Relaxed structures from a DFT study of interstitial H in amorphous In-Ga oxide (In:Ga = 1:5)

They can include metastable forms and reference structures, such as a clean host or a free molecule. Learned potentials proposed many of the starting structures, and made any amorphous part.

A periodic cell (Ga60HIn12O108, charge -1), relaxed in HSE06:
181
Lattice="12.9607 0 0 0 12.9607 0 0 0 12.9607" pbc="T T T"
O 5.016 11.81 0.077
O 3.302 4.938 0.222
Ga 5.435 0.874 0.255
O 12.88 2.229 0.257
Ga 11.978 3.866 0.394
O 10.676 9.842 0.582
Ga 4.53 6.255 0.737
O 0.585 4.937 0.938
Ga 3.062 12.133 0.893
O 5.174 2.82 0.962
O 10.876 6.828 1.008
O 3.536 7.719 1.045
O 7.936 10.832 0.997
Ga 8.647 12.649 1.034
O 7.898 7.278 1.129
O 2.807 10.282 1.123
Ga 9.379 2.939 1.252
O 7.878 3.978 1.328
O 5.728 9.343 1.349
Ga 11.708 11.828 1.304
O 1.072 7.924 1.351
In 12.16 8.618 1.471
Ga 6.165 11.195 1.549
O 4.206 0.505 1.638
O 2.302 2.613 1.574
O 6.849 0.042 1.813
Ga 0.627 1.482 1.844
O 5.829 5.577 1.831
O 10.761 4.072 1.95
O 1.617 12.797 1.946
O 8.956 1.356 1.961
Ga 4.085 9.424 2.149
Ga 6.157 3.814 2.233
O 12.738 10.58 2.157
O 12.036 0.485 2.292
Ga 1.557 4.161 2.256
In 9.384 9.829 2.328
O 10.04 11.824 2.256
Ga 3.775 2.084 2.482
Ga 10.405 5.86 2.467
Ga 2.046 7.332 2.789
Ga 7.436 7.245 2.907
O 2.548 5.518 3.016
O 4.886 11.109 2.952
O 0.376 2.989 3.106
Ga 1.174 11.345 3.074
O 10.935 8.522 3.192
Ga 7.528 1.008 3.303
O 7.843 9.057 3.41
O 4.494 3.558 3.468
O 8.887 6.153 3.541
O 3.436 8.381 3.5
O 6.892 2.755 3.64
H 2.374 10.575 3.637
O 11.685 5.786 3.773
In 10.854 0.071 3.934
O 3.446 1.125 4.088
O 0.804 7.528 4.145
O 6.109 7.161 4.159
Ga 4.532 12.48 4.152
In 11.836 3.69 4.3
O 8.903 0.653 4.446
Ga 3.693 4.991 4.443
Ga 11.824 7.536 4.532
O 6.216 0.22 4.646
O 0.377 11.873 4.707
O 9.893 3.85 5.015
Ga 7.136 9.414 5.088
O 11.403 1.628 5.249
Ga 4.067 8.245 5.221
O 10.704 11.378 5.244
Ga 6.054 3.087 5.269
Ga 9.504 5.602 5.276
Ga 3.139 2.159 5.594
O 2.562 3.92 5.553
O 5.431 4.839 5.56
O 3.522 6.483 5.573
O 3.677 11.806 5.594
O 5.374 9.464 5.652
Ga 12.306 10.627 5.698
O 7.848 10.951 5.741
Ga 6.672 6.562 5.769
Ga 1.291 7.914 5.901
O 12.493 8.805 5.852
In 9.253 1.982 5.987
O 10.684 6.843 5.963
O 7.888 8.02 6.043
O 12.781 3.78 6.206
Ga 6.988 12.529 6.212
O 2.695 8.984 6.272
In 1.794 12.234 6.301
O 4.824 2.209 6.383
O 8.026 5.487 6.421
O 7.405 2.796 6.55
O 2.038 1.283 6.713
Ga 9.501 11.484 6.669
O 0.641 6.44 6.811
Ga 12.047 2.253 6.901
Ga 1.332 4.687 6.938
O 8.556 0.12 7.023
Ga 4.456 5.576 7.135
O 5.596 7.013 7.218
In 4.335 10.602 7.205
O 0.273 11.077 7.211
O 9.793 9.718 7.384
Ga 8.713 8.297 7.622
O 5.819 12.159 7.615
O 10.38 2.472 7.66
Ga 7.509 4.248 7.686
In 11.744 7.059 7.765
O 12.857 1.037 7.976
O 2.938 5.192 8.028
O 2.663 11.451 8.134
O 10.831 11.818 8.089
Ga 5.031 2.585 8.205
O 5.712 4.33 8.234
Ga 1.601 1.782 8.497
O 1.012 3.628 8.563
O 9.674 7.082 8.629
Ga 1.234 10.421 8.644
Ga 5.917 7.899 8.844
O 12.139 8.863 8.837
O 7.445 9.021 8.782
O 4.687 9.338 8.806
Ga 10.865 10.139 8.838
O 3.372 2.488 8.928
O 8.773 4.308 9.027
Ga 12.097 12.737 9.027
O 1.769 8.786 9.29
Ga 6.117 12.74 9.336
O 6.131 1.651 9.352
Ga 9.98 2.845 9.402
O 12.513 6.152 9.472
Ga 2.749 4.17 9.579
O 6.965 6.445 9.659
Ga 8.734 6.025 9.804
O 4.496 6.979 9.808
Ga 3.455 8.494 9.936
O 0.153 11.385 9.899
O 7.699 11.963 10.004
O 1.575 0.872 10.058
Ga 12.747 4.45 10.141
O 10.897 0.436 10.24
O 11.59 3.065 10.166
O 8.699 1.833 10.259
Ga 7.856 10.043 10.295
O 4.577 12.289 10.309
O 9.878 10.437 10.383
In 0.225 7.981 10.522
Ga 5.564 5.582 10.597
Ga 9.104 0.028 10.684
O 4.215 4.304 10.774
Ga 3.11 0.458 10.857
Ga 7.049 2.408 10.904
O 1.493 4.386 10.961
O 6.224 9.861 11.223
O 6.742 4.157 11.388
O 11.33 7.975 11.512
O 3.499 9.423 11.531
Ga 4.7 10.827 11.486
O 9.158 5.846 11.586
O 8.468 8.739 11.584
O 1.761 7.173 11.747
Ga 0.698 11.39 11.707
O 12.05 5.088 11.918
Ga 10.163 9.345 11.865
O 3.996 1.621 11.988
O 6.854 1.104 12.135
In 11.445 1.232 12.06
O 0.679 9.6 12.082
O 2.372 12.17 12.085
Ga 10.806 6.371 12.194
O 5.798 6.584 12.286
Ga 4.075 3.399 12.436
Ga 1.607 5.495 12.446
O 9.589 12.899 12.457
O 12.357 12.313 12.621
O 10.358 2.905 12.685
In 6.802 8.553 12.779
In 7.546 5.473 12.947
Ga 2.21 8.755 12.906

A periodic cell (Ga60HIn12O108, charge -1), relaxed in r2SCAN:
181
Lattice="12.9607 0 0 0 12.9607 0 0 0 12.9607" pbc="T T T"
O 4.935 11.798 0.127
Ga 5.494 0.981 0.32
O 12.881 2.272 0.251
O 3.3 4.971 0.253
Ga 11.959 3.891 0.45
O 10.627 9.852 0.535
Ga 4.544 6.297 0.729
O 5.258 2.912 0.901
O 7.891 10.814 0.922
Ga 3.124 12.272 0.877
O 0.578 4.948 1.009
O 10.82 6.796 1.02
Ga 8.615 12.656 0.995
O 7.886 7.287 1.134
O 3.479 7.753 1.065
Ga 9.328 2.968 1.237
Ga 11.587 11.798 1.171
O 7.85 4.056 1.345
O 1.034 7.894 1.312
O 5.635 9.358 1.286
In 12.101 8.577 1.429
Ga 6.162 11.189 1.541
O 2.306 2.653 1.576
O 2.626 10.559 1.626
O 4.286 0.575 1.715
O 6.852 0.048 1.8
Ga 0.584 1.528 1.838
O 8.958 1.367 1.95
O 1.657 12.927 1.923
O 10.713 4.065 1.992
O 5.793 5.72 2.006
O 12.672 10.564 2.017
O 12.034 0.428 2.231
Ga 4.069 9.497 2.19
O 9.969 11.796 2.215
Ga 6.115 3.889 2.286
Ga 1.584 4.187 2.333
In 9.297 9.763 2.279
Ga 10.273 5.859 2.491
Ga 3.718 2.096 2.566
Ga 2.048 7.317 2.749
Ga 1.198 11.306 2.715
Ga 7.213 7.153 2.882
O 4.973 11.1 3.011
O 0.351 2.994 3.114
O 2.597 5.542 3.071
O 10.903 8.532 3.184
Ga 7.521 1.034 3.294
O 7.744 8.99 3.347
O 4.467 3.567 3.419
O 3.329 8.495 3.496
O 6.899 2.772 3.64
O 8.741 6.124 3.564
O 11.628 5.791 3.735
In 10.781 0.094 3.829
O 3.441 1.106 4.147
O 0.773 7.531 4.074
Ga 4.607 12.512 4.168
In 11.778 3.707 4.293
O 5.953 7.339 4.279
O 8.884 0.646 4.439
Ga 11.797 7.51 4.51
O 0.838 11.378 4.511
Ga 3.758 5.017 4.559
O 6.263 0.253 4.674
O 9.841 3.855 5.058
Ga 4.133 8.317 5.134
Ga 7.133 9.335 5.064
O 11.406 1.603 5.207
O 10.9 11.404 5.172
Ga 6.119 3.124 5.305
O 5.525 4.872 5.35
Ga 9.379 5.606 5.312
O 2.518 3.893 5.475
Ga 3.174 2.174 5.643
O 3.4 6.601 5.584
Ga 12.46 10.509 5.564
O 7.942 10.898 5.625
O 3.783 11.782 5.588
O 5.403 9.522 5.703
Ga 1.386 7.839 5.814
Ga 6.484 6.466 5.851
O 10.627 6.825 5.939
O 12.51 8.698 5.877
In 9.263 1.951 6.012
O 7.821 7.931 6.046
O 2.679 9.092 6.147
O 12.765 3.746 6.202
In 1.9 12.172 6.242
Ga 7.059 12.446 6.19
O 4.847 2.301 6.436
O 7.957 5.491 6.516
O 7.428 2.78 6.61
Ga 9.61 11.43 6.564
O 2.058 1.241 6.712
O 0.705 6.368 6.764
Ga 12.074 2.191 6.87
Ga 1.35 4.582 6.919
O 8.632 0.046 6.989
O 0.31 11.088 7.114
In 4.369 10.565 7.249
O 5.486 7.028 7.301
O 9.857 9.654 7.269
Ga 3.706 6.546 7.569
Ga 8.736 8.264 7.557
O 5.891 12.09 7.607
O 10.427 2.403 7.68
In 11.793 7.03 7.686
Ga 7.572 4.212 7.777
O 12.871 0.969 7.952
O 3.019 4.91 7.977
H 2.743 7.619 8.057
O 2.692 11.457 8.138
O 10.845 11.761 8.051
Ga 5.043 2.63 8.27
Ga 1.602 1.679 8.513
O 0.998 3.533 8.578
O 5.912 4.242 8.588
O 9.747 7.135 8.627
Ga 1.233 10.438 8.604
O 7.488 9.049 8.731
O 12.195 8.839 8.782
Ga 10.87 10.074 8.773
Ga 5.991 7.905 8.889
O 4.731 9.343 8.921
O 3.393 2.331 9.016
O 8.932 4.326 9.031
Ga 12.082 12.689 9.004
Ga 6.128 12.695 9.329
O 6.132 1.586 9.375
Ga 10.03 2.804 9.416
O 12.53 6.095 9.435
O 1.784 8.926 9.474
Ga 2.739 4.042 9.602
O 7.048 6.484 9.689
Ga 8.825 6.051 9.781
O 4.521 6.886 9.785
O 0.142 11.351 9.875
Ga 3.483 8.445 9.985
O 7.717 11.942 10.014
O 1.54 0.816 10.113
Ga 12.771 4.396 10.134
O 10.896 0.412 10.206
O 11.633 2.983 10.239
O 8.722 1.804 10.252
Ga 5.649 5.339 10.317
Ga 7.863 10.032 10.275
O 9.901 10.398 10.331
O 4.582 12.259 10.314
In 0.207 7.948 10.477
Ga 9.129 12.955 10.68
Ga 3.139 0.466 10.847
O 4.199 4.239 10.788
Ga 7.063 2.357 10.885
O 1.494 4.283 10.994
O 6.232 9.883 11.232
O 6.802 4.12 11.34
O 11.364 7.958 11.544
O 8.463 8.693 11.537
Ga 4.68 10.811 11.51
O 9.209 5.825 11.565
O 1.744 7.075 11.687
O 3.541 9.332 11.653
Ga 0.724 11.372 11.681
Ga 10.151 9.314 11.818
O 12.114 5.087 11.934
In 11.488 1.3 11.986
O 3.979 1.595 12.06
O 0.696 9.584 12.123
O 2.423 12.107 12.082
O 6.9 1.074 12.163
Ga 10.832 6.341 12.205
O 5.793 6.567 12.298
Ga 4.058 3.41 12.469
Ga 1.571 5.416 12.465
O 9.635 12.872 12.459
O 12.384 12.337 12.562
O 10.343 2.943 12.688
In 6.78 8.525 12.755
Ga 2.146 8.569 12.829
In 7.556 5.486 12.863

A periodic cell (Ga60HIn12O108, charge -1), relaxed in HSE06:
181
Lattice="12.9607 0 0 0 12.9607 0 0 0 12.9607" pbc="T T T"
O 4.924 11.799 0.133
O 3.3 4.964 0.234
Ga 5.491 1.001 0.318
O 12.853 2.251 0.26
Ga 11.946 3.877 0.429
O 10.636 9.842 0.555
Ga 4.537 6.291 0.729
O 5.26 2.92 0.872
Ga 3.121 12.278 0.889
O 0.576 4.931 0.979
O 10.833 6.815 1.02
O 3.488 7.764 1.036
O 7.902 10.85 0.971
Ga 8.62 12.668 1.006
O 7.866 7.263 1.128
Ga 9.316 2.973 1.221
Ga 11.611 11.803 1.204
O 7.833 4.048 1.326
O 1.039 7.905 1.324
O 5.643 9.379 1.278
In 12.11 8.582 1.45
Ga 6.161 11.211 1.54
O 2.276 2.645 1.611
O 4.275 0.593 1.697
O 2.637 10.58 1.657
O 6.841 0.077 1.793
Ga 0.575 1.534 1.85
O 8.953 1.375 1.942
O 10.698 4.083 1.945
O 1.654 12.934 1.935
O 5.77 5.703 1.997
O 12.691 10.563 2.03
Ga 4.075 9.497 2.175
O 9.991 11.807 2.225
O 12.048 0.419 2.27
Ga 6.092 3.886 2.272
Ga 1.558 4.192 2.327
In 9.316 9.791 2.292
Ga 10.298 5.857 2.478
Ga 3.693 2.083 2.58
Ga 1.207 11.319 2.732
Ga 2.036 7.318 2.762
Ga 7.263 7.16 2.886
O 4.98 11.111 3.009
O 0.316 3.016 3.108
O 2.571 5.54 3.073
O 10.912 8.54 3.187
Ga 7.522 1.046 3.288
O 4.443 3.563 3.399
O 7.789 8.991 3.354
O 3.347 8.476 3.472
O 6.873 2.77 3.628
O 8.776 6.125 3.554
O 11.633 5.786 3.736
In 10.786 0.1 3.851
O 0.761 7.528 4.079
O 3.462 1.094 4.161
Ga 4.63 12.504 4.183
In 11.789 3.719 4.324
O 6.016 7.343 4.266
O 8.895 0.675 4.425
Ga 3.751 5.006 4.55
Ga 11.785 7.512 4.511
O 0.852 11.386 4.527
O 6.284 0.239 4.679
O 9.856 3.855 5.057
Ga 4.08 8.341 5.139
Ga 7.127 9.307 5.06
O 11.406 1.606 5.22
O 10.91 11.412 5.183
Ga 6.127 3.132 5.3
O 5.522 4.869 5.325
Ga 9.387 5.604 5.301
O 2.527 3.886 5.49
O 3.427 6.601 5.57
Ga 12.473 10.526 5.577
O 7.935 10.874 5.637
O 3.809 11.768 5.598
Ga 3.18 2.165 5.654
O 5.391 9.491 5.708
Ga 6.478 6.463 5.84
Ga 1.336 7.854 5.822
O 10.644 6.806 5.941
O 12.493 8.716 5.865
In 9.27 1.954 6.007
O 7.818 7.929 6.072
O 2.634 9.094 6.119
O 12.771 3.739 6.21
In 1.931 12.149 6.247
Ga 7.078 12.433 6.189
O 4.859 2.305 6.426
O 7.953 5.477 6.482
O 7.439 2.784 6.596
Ga 9.618 11.415 6.567
O 2.068 1.215 6.709
O 0.688 6.376 6.769
Ga 12.071 2.189 6.881
Ga 1.346 4.592 6.925
O 8.654 0.035 6.964
O 0.338 11.088 7.122
O 5.5 7.001 7.309
O 9.843 9.656 7.292
In 4.415 10.577 7.26
Ga 3.71 6.56 7.541
Ga 8.723 8.271 7.579
O 5.918 12.089 7.618
O 10.42 2.407 7.675
In 11.775 7.017 7.699
Ga 7.578 4.217 7.76
O 12.871 0.978 7.966
O 2.985 4.956 7.982
H 2.783 7.671 8.024
O 2.721 11.431 8.129
O 10.868 11.743 8.053
Ga 5.053 2.627 8.259
Ga 1.614 1.681 8.503
O 1.001 3.529 8.57
O 5.923 4.233 8.574
O 9.73 7.116 8.62
Ga 1.253 10.449 8.617
O 12.175 8.818 8.785
O 7.487 9.034 8.769
Ga 10.867 10.066 8.785
Ga 5.988 7.893 8.89
O 4.741 9.338 8.908
O 3.393 2.37 8.971
O 8.925 4.326 9.023
Ga 12.085 12.689 9.009
Ga 6.13 12.69 9.345
O 6.126 1.579 9.37
Ga 10.024 2.808 9.41
O 12.521 6.09 9.433
O 1.774 8.914 9.464
Ga 2.728 4.052 9.584
O 7.045 6.473 9.689
Ga 8.818 6.041 9.786
O 4.524 6.9 9.79
O 0.161 11.362 9.882
Ga 3.483 8.457 9.966
O 7.717 11.938 10.027
O 1.582 0.808 10.089
Ga 12.758 4.396 10.136
O 10.895 0.399 10.217
O 8.715 1.805 10.238
O 11.621 2.988 10.227
Ga 5.646 5.332 10.293
Ga 7.862 10.029 10.302
O 9.9 10.377 10.339
O 4.586 12.247 10.326
In 0.198 7.942 10.47
Ga 9.118 0.006 10.685
O 4.191 4.249 10.768
Ga 3.144 0.447 10.868
Ga 7.058 2.357 10.874
O 1.485 4.292 10.977
O 6.788 4.117 11.327
O 6.229 9.875 11.251
O 11.356 7.956 11.534
Ga 4.684 10.803 11.526
O 9.195 5.839 11.573
O 8.457 8.724 11.586
O 3.525 9.341 11.632
O 1.712 7.069 11.691
Ga 0.717 11.367 11.695
Ga 10.155 9.314 11.837
O 12.079 5.076 11.927
In 11.465 1.276 12.001
O 3.978 1.606 12.048
O 6.881 1.077 12.143
O 0.701 9.58 12.119
O 2.407 12.117 12.103
Ga 10.825 6.349 12.21
O 5.792 6.565 12.305
Ga 4.078 3.419 12.441
Ga 1.579 5.404 12.453
O 9.619 12.882 12.457
O 12.372 12.325 12.577
O 10.333 2.916 12.678
In 6.761 8.502 12.761
Ga 2.141 8.552 12.816
In 7.539 5.476 12.858
